Relaxed surfaces of Pt5Si9 (P63/mmc)

Miller indices refer to the conventional cell with roughly a = 4.0 Å, c = 32.3 Å. A slab's termination, or an adsorbate's site, needn't be the most stable one. Unless it was free, the lattice is the bulk crystal's, which may come from another functional.

A (1 0 -1 10) slab (50 Pt and 90 Si atoms), relaxed in r2SCAN with the first 62 atoms held:
140
Lattice="3.9928 0 0 0 47.3672 0 0 0 28.3607" pbc="T T F"
Si 0 15.056 11.701
Pt 1.996 13.586 11.817
Si 0 30.936 11.798
Pt 0 37.27 11.817
Si 0 43.604 11.836
Si 0 12.117 11.934
Si 1.996 45.539 12.217
Si 0 9.346 12.347
Si 1.996 33.029 12.347
Pt 1.996 26.778 12.416
Pt 1.996 7.894 12.483
Si 0 6.411 12.586
Si 0 34.959 12.721
Pt 0 41.28 12.727
Pt 0 22.395 12.794
Si 0 0.482 12.999
Si 0 3.635 12.993
Si 1.996 21.014 13.005
Si 1.996 24.166 12.999
Pt 1.996 2.253 13.204
Pt 1.996 30.736 13.27
Si 1.996 37.057 13.276
Si 1.996 18.237 13.412
Pt 0 16.755 13.515
Pt 0 45.237 13.581
Si 1.996 15.303 13.651
Si 0 38.986 13.651
Si 0 26.477 13.781
Si 1.996 12.532 14.064
Pt 0 11.062 14.18
Si 1.996 28.412 14.161
Pt 1.996 34.746 14.18
Si 1.996 41.079 14.2
Si 1.996 9.592 14.297
Si 0 43.014 14.58
Si 1.996 6.821 14.71
Si 0 30.505 14.71
Pt 0 5.369 14.846
Pt 0 24.254 14.779
Si 1.996 3.887 14.949
Si 1.996 32.434 15.085
Pt 1.996 38.755 15.09
Pt 1.996 19.871 15.157
Si 1.996 1.111 15.356
Si 0 18.489 15.368
Si 0 21.642 15.362
Si 1.996 45.325 15.362
Pt 0 28.212 15.634
Si 0 34.533 15.639
Pt 0 47.096 15.567
Si 0 15.713 15.775
Pt 1.996 14.23 15.878
Pt 1.996 42.713 15.945
Si 0 12.779 16.014
Si 1.996 36.462 16.014
Si 1.996 23.953 16.144
Si 0 10.008 16.427
Pt 1.996 8.538 16.544
Si 0 25.888 16.524
Pt 0 32.221 16.544
Si 0 38.555 16.563
Si 0 7.068 16.66
Si 0 0.891 7.202
Si 1.996 2.344 7.508
Pt 0 46.08 8.32
Si 0 5.671 8.538
Si 0 8.605 8.461
Si 0 43.597 8.547
Pt 1.996 7.168 8.603
Si 1.996 42.086 8.649
Pt 0 2.94 8.807
Si 1.996 20.091 8.804
Si 1.996 23.077 8.814
Pt 0 21.552 8.911
Si 1.996 17.674 9.239
Si 1.996 14.595 9.497
Pt 0 16.108 9.525
Pt 1.996 39.768 9.598
Si 1.996 46.024 9.552
Si 0 0.675 9.808
Si 1.996 12.055 9.832
Si 0 35.6 10.003
Si 1.996 37.281 10.049
Pt 0 10.515 10.09
Si 1.996 9.01 10.206
Si 0 23.393 10.547
Pt 1.996 24.77 10.53
Pt 0 28.788 10.456
Pt 1.996 43.788 10.52
Si 1.996 3.002 10.598
Si 0 26.371 10.618
Si 1.996 6.093 10.679
Si 0 39.49 10.828
Pt 0 4.721 10.886
Si 0 20.672 11.087
Pt 0 33.307 11.076
Pt 1.996 0.429 11.187
Si 0 17.805 11.217
Pt 1.996 19.274 11.252
Si 1.996 41.458 11.288
Si 1.996 29.072 11.531
Si 1.996 40.419 16.83
Pt 1.996 2.85 17.109
Si 0 4.319 17.143
Si 1.996 28.033 17.072
Pt 1.996 21.695 17.174
Si 0 1.452 17.274
Pt 0 36.185 17.284
Pt 0 17.403 17.475
Si 0 30.001 17.533
Si 1.996 16.031 17.682
Si 0 43.121 17.743
Si 1.996 19.122 17.763
Pt 1.996 25.703 17.841
Pt 1.996 44.721 17.83
Si 0 46.098 17.814
Pt 0 40.704 17.905
Si 1.996 13.114 18.155
Pt 0 11.61 18.271
Si 1.996 32.211 18.312
Si 0 33.892 18.357
Si 1.996 10.069 18.528
Si 0 21.449 18.553
Pt 0 6.016 18.836
Si 1.996 23.467 18.808
Pt 1.996 29.724 18.763
Si 1.996 7.529 18.864
Si 1.996 4.45 19.122
Pt 0 0.572 19.45
Si 1.996 46.414 19.547
Si 1.996 2.034 19.557
Pt 0 19.184 19.554
Si 1.996 27.405 19.712
Pt 1.996 14.956 19.758
Si 0 16.453 19.822
Si 0 25.894 19.814
Si 0 13.519 19.9
Pt 0 23.412 20.04
Si 1.996 19.78 20.853
Si 0 21.233 21.159

A (1 0 -1 10) slab (50 Pt and 90 Si atoms), relaxed in r2SCAN with the first 50 atoms held:
140
Lattice="3.9928 0 0 0 47.3672 0 0 0 26.0476" pbc="T T F"
Si 0 43.014 11.06
Si 1.996 6.821 11.19
Si 0 30.505 11.19
Pt 0 5.369 11.326
Pt 0 24.254 11.26
Si 1.996 3.887 11.429
Pt 1.996 19.871 11.637
Si 1.996 32.434 11.565
Pt 1.996 38.755 11.571
Si 1.996 1.111 11.836
Si 0 18.489 11.848
Si 0 21.642 11.842
Si 1.996 45.325 11.842
Pt 0 47.096 12.047
Pt 0 28.212 12.114
Si 0 34.533 12.12
Si 0 15.713 12.255
Pt 1.996 14.23 12.358
Pt 1.996 42.713 12.425
Si 0 12.779 12.494
Si 1.996 36.462 12.494
Si 1.996 23.953 12.624
Si 0 10.008 12.907
Pt 1.996 8.538 13.024
Si 0 25.888 13.005
Pt 0 32.221 13.024
Si 0 38.555 13.043
Si 0 7.068 13.14
Si 1.996 40.49 13.423
Si 0 4.297 13.554
Pt 1.996 21.73 13.623
Si 1.996 27.981 13.554
Pt 1.996 2.845 13.689
Si 0 1.363 13.792
Si 0 29.91 13.928
Pt 0 36.231 13.934
Pt 0 17.347 14
Si 1.996 15.965 14.211
Si 1.996 19.117 14.205
Si 0 42.801 14.205
Si 0 45.953 14.2
Pt 1.996 44.572 14.41
Pt 1.996 25.687 14.477
Si 1.996 32.008 14.483
Si 1.996 13.189 14.619
Pt 0 11.706 14.722
Pt 0 40.189 14.788
Si 1.996 10.254 14.857
Si 0 33.938 14.857
Si 0 21.428 14.987
Si 1.996 6.322 7.311
Pt 0 4.965 7.521
Si 0 39.34 7.55
Si 1.996 40.749 7.452
Si 1.996 3.614 7.576
Si 0 17.615 7.647
Si 0 30.004 7.598
Si 0 20.59 7.657
Pt 1.996 19.07 7.769
Si 0 15.195 8.053
Si 1.996 28.79 8.106
Pt 0 32.293 8.165
Pt 1.996 13.645 8.336
Si 0 43.487 8.335
Si 1.996 44.747 8.309
Si 0 12.128 8.352
Pt 0 37.126 8.544
Si 0 9.651 8.674
Pt 1.996 47.012 8.657
Pt 1.996 8.159 8.979
Si 1.996 33.095 8.954
Si 0 34.727 8.957
Pt 1.996 26.546 9.058
Si 0 6.698 9.17
Pt 0 41.243 9.272
Si 1.996 20.919 9.394
Pt 0 22.293 9.355
Si 0 3.627 9.507
Si 1.996 24.053 9.543
Si 0 0.534 9.616
Pt 1.996 2.241 9.649
Pt 1.996 30.701 9.842
Si 1.996 36.991 9.757
Si 1.996 18.156 9.927
Si 1.996 15.307 10.074
Pt 0 16.751 10.086
Si 0 38.956 10.15
Si 0 26.426 10.25
Pt 0 45.162 10.19
Si 1.996 12.563 10.468
Si 1.996 41.08 10.635
Pt 0 11.145 10.738
Si 1.996 28.407 10.677
Pt 1.996 34.753 10.72
Si 1.996 9.714 10.813
Si 1.996 7.362 15.235
Pt 0 5.931 15.31
Pt 1.996 29.69 15.328
Si 1.996 23.363 15.412
Si 1.996 36.036 15.37
Si 1.996 4.513 15.58
Si 0 38.017 15.798
Pt 0 19.281 15.858
Si 0 25.486 15.898
Pt 0 0.324 15.961
Si 1.996 1.769 15.974
Si 1.996 46.286 16.12
Pt 1.996 33.741 16.206
Si 1.996 27.452 16.291
Pt 1.996 14.835 16.399
Si 0 16.542 16.431
Si 0 13.449 16.541
Si 1.996 40.389 16.505
Pt 0 42.149 16.693
Si 1.996 43.523 16.654
Pt 0 23.2 16.776
Si 0 10.378 16.878
Pt 1.996 37.896 16.989
Pt 1.996 8.916 17.069
Si 0 29.715 17.091
Si 1.996 31.348 17.094
Si 0 7.425 17.373
Pt 1.996 17.431 17.391
Pt 0 27.317 17.503
Pt 1.996 3.431 17.711
Si 0 4.947 17.696
Si 1.996 19.695 17.738
Si 0 20.956 17.713
Pt 0 32.15 17.882
Si 1.996 35.653 17.942
Si 0 1.881 17.995
Pt 1.996 45.373 18.279
Si 0 34.439 18.45
Si 0 43.853 18.391
Si 0 46.827 18.401
Pt 0 12.11 18.527
Si 1.996 13.461 18.472
Si 0 25.102 18.498
Si 1.996 23.694 18.596
Si 1.996 10.753 18.736

A (1 0 -1 12) slab (50 Pt and 90 Si atoms), relaxed in r2SCAN with the first 70 atoms held:
140
Lattice="3.9928 0 0 0 52.6285 0 0 0 26.9818" pbc="T T F"
Si 0 16.954 11.217
Pt 1.996 18.412 11.212
Si 0 19.898 11.243
Si 0 43.268 11.217
Si 0 11.208 11.348
Pt 1.996 12.683 11.364
Si 0 14.157 11.38
Si 0 25.84 11.364
Pt 1.996 38.997 11.364
Si 0 52.154 11.364
Si 0 5.467 11.485
Pt 1.996 6.953 11.515
Si 0 8.411 11.511
Si 0 34.726 11.511
Si 0 2.666 11.641
Pt 1.996 1.271 11.727
Pt 0 49.5 11.71
Si 1.996 45.303 11.952
Si 1.996 36.614 12.057
Pt 0 32.359 12.224
Si 1.996 28.071 12.35
Si 0 47.196 12.505
Pt 1.996 42.909 12.63
Si 0 38.654 12.798
Si 0 29.964 12.903
Pt 0 21.368 13.128
Pt 1.996 25.767 13.145
Si 1.996 19.973 13.214
Si 1.996 14.227 13.344
Pt 0 15.686 13.339
Si 1.996 40.542 13.344
Si 1.996 17.171 13.37
Si 1.996 8.482 13.475
Pt 0 9.956 13.491
Si 1.996 11.431 13.507
Si 1.996 23.113 13.491
Pt 0 36.27 13.491
Si 1.996 49.428 13.491
Si 1.996 2.741 13.612
Pt 0 4.227 13.642
Si 1.996 5.685 13.638
Si 1.996 31.999 13.638
Pt 1.996 46.773 13.837
Si 1.996 52.568 13.768
Pt 0 51.173 13.854
Si 0 42.577 14.079
Si 0 33.887 14.184
Pt 1.996 29.632 14.351
Si 0 25.345 14.477
Si 1.996 44.47 14.632
Pt 0 40.182 14.757
Si 1.996 35.927 14.925
Si 1.996 27.238 15.03
Si 0 17.247 15.34
Pt 1.996 18.642 15.255
Pt 0 23.041 15.272
Si 0 11.501 15.471
Pt 1.996 12.959 15.466
Si 0 14.445 15.497
Si 0 37.815 15.471
Si 0 5.756 15.602
Pt 1.996 7.23 15.618
Si 0 8.704 15.634
Si 0 20.387 15.618
Pt 1.996 33.544 15.618
Si 0 46.701 15.618
Si 0 0.015 15.739
Pt 1.996 1.5 15.769
Si 0 2.959 15.765
Si 0 29.273 15.765
Si 0 5.474 7.58
Pt 1.996 6.815 7.646
Si 0 8.187 7.555
Si 1.996 50.34 7.78
Si 0 51.685 7.991
Pt 0 1.323 8.479
Si 0 44.083 8.631
Pt 1.996 48.066 8.636
Si 1.996 45.582 8.656
Si 1.996 19.485 8.922
Si 1.996 17.006 9.136
Si 1.996 11.403 9.217
Si 1.996 13.928 9.157
Pt 0 20.958 9.168
Si 1.996 22.487 9.208
Pt 0 15.434 9.329
Si 1.996 2.277 9.388
Si 1.996 8.397 9.437
Pt 0 9.858 9.373
Si 1.996 37.461 9.437
Pt 0 41.704 9.397
Si 1.996 5.349 9.538
Pt 0 3.947 9.554
Si 0 39.183 9.619
Pt 1.996 52.093 9.677
Si 0 47.91 9.861
Si 0 30.813 10.294
Pt 1.996 35.061 10.264
Si 1.996 49.826 10.361
Si 1.996 32.534 10.484
Si 1.996 41.306 10.604
Pt 0 45.616 10.654
Si 0 22.659 10.983
Pt 1.996 24.015 11.053
Pt 0 28.393 11.125
Pt 0 44.147 15.857
Pt 1.996 48.526 15.929
Si 0 49.881 15.999
Pt 0 26.925 16.328
Si 1.996 31.235 16.378
Si 1.996 40.007 16.498
Si 1.996 22.714 16.62
Pt 1.996 37.48 16.717
Si 0 41.728 16.688
Si 0 24.631 17.121
Pt 1.996 20.448 17.305
Si 1.996 14.564 17.444
Pt 0 15.965 17.428
Si 0 33.357 17.363
Si 1.996 11.515 17.545
Si 1.996 35.08 17.545
Pt 0 10.054 17.609
Si 1.996 17.635 17.594
Pt 0 30.837 17.585
Pt 0 4.479 17.652
Si 1.996 2.907 17.846
Si 1.996 5.984 17.825
Si 1.996 8.51 17.764
Si 1.996 50.054 17.774
Pt 0 51.583 17.814
Si 1.996 0.427 18.06
Pt 1.996 24.475 18.346
Si 1.996 26.959 18.326
Si 0 28.458 18.35
Pt 0 18.589 18.503
Si 0 20.856 18.991
Si 1.996 22.201 19.202
Pt 1.996 13.097 19.336
Si 0 11.726 19.427
Si 0 14.439 19.402

A (10-19) slab (50 Pt and 90 Si atoms), relaxed in r2SCAN with the first 51 atoms held:
140
Lattice="3.9928 0 0 1.9964 44.9051 0 0 0 26.7266" pbc="T T F"
Si 3.993 10.734 11.15
Pt 1.996 22.477 11.247
Pt 1.996 9.272 11.343
Pt 3.993 40.972 11.439
Si 3.993 7.81 11.537
Si 1.996 32.787 11.565
Si 3.993 34.733 11.838
Pt 3.993 18.12 11.855
Pt 1.996 26.474 11.892
Si 1.996 19.899 11.967
Si 3.993 5.065 12.096
Si 1.996 16.752 12.138
Pt 1.996 3.622 12.307
Si 1.996 36.852 12.276
Si 3.993 2.147 12.488
Si 3.993 22.248 12.626
Pt 1.996 30.527 12.59
Si 3.993 38.805 12.554
Si 1.996 14 12.691
Pt 3.993 12.525 12.872
Si 1.996 24.201 12.904
Si 1.996 44.301 13.041
Si 1.996 11.083 13.084
Si 1.996 41.154 13.213
Si 3.993 26.32 13.342
Pt 1.996 34.579 13.287
Pt 3.993 42.933 13.325
Si 1.996 8.337 13.642
Si 1.996 28.266 13.614
Pt 3.993 20.081 13.74
Pt 3.993 6.876 13.836
Pt 1.996 38.576 13.932
Si 1.996 5.414 14.03
Si 3.993 30.391 14.058
Pt 1.996 15.724 14.348
Si 1.996 32.337 14.33
Pt 3.993 24.078 14.385
Si 3.993 17.503 14.459
Si 1.996 2.669 14.588
Si 3.993 14.355 14.631
Pt 3.993 1.226 14.8
Si 3.993 34.456 14.768
Si 1.996 36.408 15.046
Si 3.993 44.656 14.981
Si 1.996 19.852 15.119
Pt 3.993 28.13 15.083
Si 3.993 11.604 15.184
Pt 1.996 10.129 15.365
Si 3.993 21.804 15.397
Si 3.993 41.905 15.534
Si 3.993 8.686 15.577
Si 3.993 9.795 7.232
Si 1.996 41.451 7.327
Pt 1.996 8.296 7.449
Si 3.993 6.812 7.46
Si 3.993 42.86 7.644
Si 1.996 28.183 7.706
Si 1.996 18.624 7.849
Si 3.993 26.758 7.8
Si 3.993 4.334 7.94
Si 1.996 15.658 7.993
Pt 3.993 17.114 8.034
Si 1.996 32.347 8.029
Pt 1.996 34.722 8.207
Pt 1.996 2.871 8.328
Si 3.993 31.09 8.425
Si 3.993 1.306 8.487
Si 1.996 13.254 8.508
Pt 1.996 39.366 8.549
Pt 3.993 11.714 8.803
Pt 1.996 43.452 8.927
Si 1.996 10.232 8.982
Pt 3.993 24.612 8.963
Si 1.996 37.008 9.131
Si 3.993 35.211 9.224
Pt 1.996 20.417 9.448
Pt 3.993 28.824 9.42
Si 3.993 22.135 9.482
Si 1.996 7.431 9.617
Si 3.993 19.046 9.565
Si 3.993 39.194 9.786
Pt 3.993 6.035 9.889
Si 1.996 4.573 9.978
Si 1.996 41.263 10.045
Si 1.996 24.591 10.15
Si 3.993 16.303 10.236
Pt 3.993 32.9 10.226
Si 3.993 26.58 10.428
Si 1.996 1.81 10.487
Si 3.993 13.434 10.532
Pt 1.996 14.909 10.482
Si 3.993 43.595 10.728
Si 1.996 28.72 10.809
Pt 3.993 37.004 10.85
Pt 3.993 0.439 10.86
Si 3.993 30.617 11.093
Si 3.993 38.841 15.55
Pt 1.996 40.577 15.721
Pt 3.993 32.203 15.763
Si 1.996 23.968 15.863
Pt 1.996 4.481 16.238
Si 3.993 5.949 16.179
Pt 1.996 17.647 16.236
Si 3.993 25.863 16.162
Pt 3.993 36.302 16.368
Si 3.993 3.076 16.5
Si 1.996 27.961 16.543
Pt 1.996 21.686 16.722
Pt 3.993 13.332 16.76
Si 3.993 30.012 16.83
Si 3.993 0.279 17.14
Si 1.996 12.022 17.086
Si 1.996 15.372 17.301
Pt 3.993 43.699 17.28
Si 3.993 33.973 17.409
Si 1.996 32.235 17.482
Pt 1.996 25.722 17.558
Si 1.996 42.242 17.569
Si 1.996 9.128 17.702
Si 3.993 17.551 17.845
Si 1.996 19.447 17.768
Pt 3.993 7.652 17.907
Pt 3.993 38.615 17.916
Pt 1.996 29.865 18.035
Si 1.996 37.028 18.02
Si 1.996 6.122 18.22
Si 1.996 39.938 18.198
Pt 1.996 34.649 18.307
Si 1.996 23.446 18.533
Pt 3.993 15.308 18.601
Pt 3.993 2.212 18.674
Si 1.996 3.67 18.692
Si 1.996 0.708 18.873
Pt 3.993 19.751 18.873
Si 3.993 22.155 18.92
Si 3.993 12.559 19.144
Pt 1.996 11.036 19.209
Si 3.993 26.307 19.244
Si 1.996 27.735 19.193
Si 3.993 9.629 19.446

A (10-17) slab (40 Pt and 72 Si atoms), relaxed in r2SCAN with the first 49 atoms held:
112
Lattice="3.9928 0 0 1.9964 40.4209 0 0 0 27.7992" pbc="T T F"
Pt 1.996 40.291 11.47
Si 1.996 6.034 11.761
Si 1.996 21.515 11.823
Pt 3.993 19.736 11.931
Si 3.993 12.319 12.142
Si 3.993 23.928 12.187
Si 1.996 25.899 12.222
Si 1.996 18.413 12.381
Si 3.993 28.056 12.396
Si 1.996 30.021 12.426
Pt 1.996 10.892 12.515
Si 1.996 3.372 12.649
Si 3.993 32.184 12.604
Si 1.996 34.15 12.634
Si 3.993 36.306 12.808
Si 1.996 38.278 12.843
Si 3.993 9.466 12.887
Pt 3.993 2.049 13.099
Si 1.996 0.27 13.207
Si 1.996 15.751 13.269
Pt 3.993 14.309 13.631
Pt 3.993 21.914 13.56
Pt 3.993 25.96 13.707
Si 3.993 6.81 13.78
Pt 3.993 30.068 13.9
Si 1.996 12.904 14.019
Pt 3.993 34.175 14.092
Pt 1.996 5.405 14.169
Pt 3.993 38.221 14.239
Si 3.993 3.963 14.53
Si 3.993 19.445 14.592
Pt 1.996 17.665 14.701
Si 1.996 10.248 14.912
Si 1.996 21.857 14.956
Si 3.993 23.829 14.992
Si 3.993 16.342 15.151
Si 1.996 25.985 15.165
Si 3.993 27.951 15.195
Pt 3.993 8.822 15.284
Si 3.993 1.301 15.418
Si 1.996 30.114 15.373
Si 3.993 32.079 15.404
Si 1.996 34.236 15.577
Si 3.993 36.207 15.612
Si 1.996 7.395 15.657
Pt 3.993 40.399 15.868
Si 3.993 13.68 16.039
Si 1.996 38.62 15.977
Pt 1.996 19.844 16.329
Si 1.996 7.401 7.277
Si 3.993 40.238 7.339
Si 3.993 1.274 7.443
Pt 3.993 6.02 7.647
Si 1.996 4.549 7.872
Si 3.993 10.945 8.293
Pt 1.996 2.027 8.621
Pt 1.996 9.514 8.602
Pt 3.993 38.339 8.813
Si 3.993 8.088 8.926
Pt 3.993 33.721 8.979
Si 3.993 31.355 9.221
Si 1.996 14.37 9.448
Si 1.996 30.098 9.742
Si 3.993 36.08 9.673
Pt 3.993 12.921 9.762
Si 3.993 5.394 9.911
Si 1.996 -0.001 10.037
Si 1.996 34.304 9.964
Si 1.996 11.516 10.07
Si 1.996 38.315 10.058
Si 3.993 2.359 10.449
Pt 1.996 4.089 10.383
Si 3.993 17.796 10.606
Pt 1.996 16.356 10.908
Si 1.996 8.903 10.961
Pt 1.996 23.794 11.05
Pt 1.996 28.071 11.118
Si 3.993 14.949 11.205
Pt 1.996 32.151 11.248
Pt 3.993 7.479 11.346
Pt 1.996 36.275 11.376
Pt 1.996 23.862 16.334
Pt 1.996 12.245 16.454
Si 1.996 4.777 16.601
Pt 1.996 27.941 16.598
Pt 1.996 32.076 16.664
Pt 1.996 36.347 16.746
Si 3.993 10.818 16.84
Pt 3.993 3.364 16.896
Si 1.996 1.926 17.185
Pt 3.993 15.653 17.419
Si 1.996 17.392 17.375
Si 3.993 8.221 17.739
Si 3.993 19.827 17.747
Si 1.996 21.838 17.665
Si 1.996 14.351 17.875
Si 1.996 25.807 17.947
Pt 1.996 6.813 18.04
Si 1.996 30.063 18.052
Si 3.993 28.684 18.322
Si 3.993 5.355 18.356
Si 3.993 24.45 18.357
Si 1.996 11.666 18.882
Pt 3.993 22.031 18.877
Pt 3.993 10.235 19.202
Pt 3.993 17.777 19.152
Si 1.996 8.795 19.51
Si 3.993 15.241 19.922
Pt 1.996 13.758 20.142
Si 1.996 18.609 20.316
Si 3.993 20.093 20.348
Si 3.993 12.365 20.515

A (10-17) slab (40 Pt and 72 Si atoms), relaxed in r2SCAN with the first 47 atoms held:
112
Lattice="3.9928 0 0 1.9964 40.4209 0 0 0 26.5581" pbc="T T F"
Si 1.996 1.893 11.14
Si 1.996 17.374 11.202
Pt 3.993 15.595 11.311
Si 3.993 8.178 11.522
Si 3.993 19.786 11.567
Si 1.996 21.758 11.602
Si 1.996 14.271 11.761
Si 3.993 23.915 11.775
Si 1.996 25.88 11.805
Pt 1.996 6.751 11.894
Si 3.993 28.043 11.983
Si 1.996 30.008 12.014
Si 3.993 39.652 12.028
Si 3.993 32.165 12.187
Si 1.996 34.137 12.222
Si 3.993 5.324 12.267
Pt 1.996 38.328 12.478
Si 1.996 11.61 12.649
Si 3.993 36.549 12.587
Pt 3.993 17.773 12.94
Pt 3.993 10.168 13.01
Pt 3.993 21.819 13.086
Si 3.993 2.669 13.16
Pt 3.993 25.926 13.279
Si 1.996 8.762 13.398
Pt 1.996 1.263 13.548
Pt 3.993 30.033 13.472
Pt 3.993 34.079 13.619
Si 1.996 40.243 13.909
Si 3.993 15.303 13.971
Pt 1.996 13.524 14.08
Si 1.996 6.107 14.291
Si 1.996 17.716 14.336
Si 3.993 19.687 14.371
Si 3.993 12.201 14.53
Si 1.996 21.844 14.544
Si 3.993 23.809 14.575
Pt 3.993 4.68 14.664
Si 1.996 25.972 14.753
Si 3.993 27.938 14.783
Si 1.996 37.581 14.797
Si 1.996 3.254 15.036
Si 1.996 30.094 14.956
Si 3.993 32.066 14.992
Pt 3.993 36.258 15.247
Si 3.993 9.539 15.418
Si 1.996 34.478 15.356
Si 1.996 15.545 7.279
Pt 3.993 14.068 7.632
Si 1.996 12.615 7.781
Pt 3.993 21.473 7.891
Pt 3.993 26.175 7.973
Si 3.993 33.568 8.358
Si 3.992 19.111 8.463
Si 1.996 10.304 8.649
Pt 1.996 17.519 8.643
Si 3.993 23.854 8.642
Si 3.993 16.177 8.918
Si 1.997 21.898 8.937
Si 3.993 28.441 8.885
Pt 3.993 31.192 8.895
Si 1.997 26.012 9.115
Pt 3.992 8.828 9.198
Si 1.997 30.09 9.293
Si 3.995 35.929 9.295
Si 3.994 1.272 9.445
Si 1.996 7.322 9.431
Si 1.996 34.164 9.581
Pt 3.994 40.295 9.786
Si 3.993 13.597 9.937
Si 1.998 38.796 10.003
Si 1.996 4.874 10.227
Pt 1.996 12.246 10.328
Pt 1.996 19.737 10.275
Pt 1.997 23.874 10.339
Si 3.993 10.797 10.57
Pt 1.996 28.014 10.587
Pt 3.993 3.392 10.745
Pt 1.999 36.24 10.74
Pt 1.996 32.11 10.824
Pt 1.996 15.681 15.712
Pt 1.997 19.742 15.73
Pt 1.997 8.041 15.813
Si 1.996 0.628 15.985
Pt 1.997 23.865 16.021
Pt 1.996 39.604 16.233
Si 3.993 6.554 16.336
Pt 1.996 27.969 16.251
Pt 1.997 32.119 16.277
Si 1.996 12.995 16.532
Si 3.993 38.25 16.627
Pt 3.993 11.546 16.771
Si 3.992 16.368 16.957
Si 3.993 4.112 17.128
Si 1.996 10.151 17.129
Si 1.996 17.784 17.153
Si 1.997 21.629 17.313
Pt 1.997 2.598 17.357
Si 3.993 23.746 17.496
Si 1.996 25.856 17.551
Si 1.997 30.022 17.635
Si 3.992 35.659 17.646
Si 3.993 28.061 17.843
Si 3.993 1.121 17.914
Pt 1.995 34.31 17.942
Si 3.992 32.7 18.079
Si 3.994 21.753 18.718
Pt 3.993 25.837 18.717
Pt 3.993 30.343 18.724
Si 1.995 39.225 18.78
Pt 3.991 37.767 18.931
Si 1.995 36.291 19.288

A (10-18) slab (40 Pt and 72 Si atoms), relaxed in r2SCAN with the first 44 atoms held:
112
Lattice="3.9928 0 0 0 42.5817 0 0 0 25.2981" pbc="T T F"
Si 1.996 33.154 10.615
Pt 1.996 22.771 10.84
Si 0 35.119 10.778
Si 1.996 40.635 10.943
Si 0 7.014 11.02
Pt 1.996 5.566 11.299
Pt 0 14.429 11.292
Si 1.996 16.212 11.299
Pt 1.996 26.857 11.299
Si 1.996 37.502 11.299
Pt 0 39.285 11.306
Si 0 4.118 11.578
Si 1.996 13.079 11.655
Si 0 18.595 11.82
Pt 1.996 30.943 11.758
Si 1.996 20.56 11.983
Pt 1.996 34.971 12.168
Si 0 1.41 12.296
Si 0 22.701 12.296
Si 1.996 10.365 12.368
Si 1.996 24.66 12.454
Pt 0 8.903 12.634
Pt 1.996 42.564 12.592
Si 0 26.807 12.773
Si 1.996 7.475 12.931
Si 1.996 28.766 12.931
Si 0 41.102 12.859
Pt 0 16.497 13.059
Si 0 30.907 13.244
Si 1.996 32.872 13.407
Pt 0 20.525 13.468
Si 1.996 4.768 13.649
Si 0 38.388 13.572
Pt 0 3.32 13.928
Pt 1.996 12.182 13.92
Si 0 13.965 13.928
Pt 0 24.611 13.928
Si 0 35.256 13.928
Pt 1.996 37.039 13.935
Si 1.996 1.872 14.207
Si 0 10.833 14.283
Si 1.996 16.349 14.448
Pt 0 28.697 14.387
Si 0 18.314 14.612
Si 1.996 14.631 7.264
Pt 0 13.137 7.521
Si 1.996 11.683 7.571
Si 0 35.256 7.955
Pt 0 20.481 8.238
Si 1.996 9.325 8.289
Si 1.996 36.656 8.28
Si 0 0.304 8.484
Pt 0 25.003 8.481
Pt 0 7.819 8.74
Si 0 18.102 8.697
Pt 1.996 16.515 8.755
Pt 1.996 41.515 8.778
Si 1.996 6.304 8.875
Si 0 15.155 8.938
Pt 0 29.154 8.891
Si 0 40.045 8.906
Si 0 22.738 9.197
Si 1.996 20.833 9.324
Pt 0 33.272 9.323
Si 1.996 3.847 9.477
Pt 0 37.227 9.561
Si 1.996 24.949 9.667
Si 0 12.522 9.794
Si 0 26.979 9.778
Pt 0 2.345 9.912
Pt 1.996 11.148 10.095
Si 1.996 29.056 10.09
Si 1.996 0.888 10.22
Si 0 9.69 10.245
Si 0 31.067 10.251
Pt 1.996 18.623 10.532
Pt 0 32.853 14.706
Si 1.996 20.478 14.945
Si 0 8.002 15.009
Si 1.996 41.782 14.983
Si 0 22.408 15.118
Pt 0 40.322 15.132
Pt 1.996 6.542 15.316
Si 1.996 24.535 15.369
Si 1.996 38.954 15.433
Si 0 26.584 15.575
Si 0 5.041 15.75
Pt 1.996 14.232 15.653
Si 0 30.615 15.891
Pt 1.996 18.248 15.971
Si 1.996 28.775 16.041
Si 1.996 11.421 16.31
Si 1.996 36.351 16.294
Si 0 2.589 16.355
Pt 1.996 1.074 16.487
Pt 0 9.96 16.452
Pt 1.996 22.368 16.496
Pt 0 34.992 16.464
Si 1.996 33.452 16.563
Si 1.996 8.578 16.75
Pt 1.996 26.473 16.795
Si 0 14.778 16.945
Pt 1.996 31.08 16.929
Si 0 42.156 16.934
Si 1.996 16.186 17.319
Si 1.996 20.167 17.626
Pt 1.996 38.359 17.713
Si 0 39.811 17.661
Si 0 18.821 17.946
Si 0 36.86 17.98
Si 1.996 24.41 18.055
Si 0 23 18.203
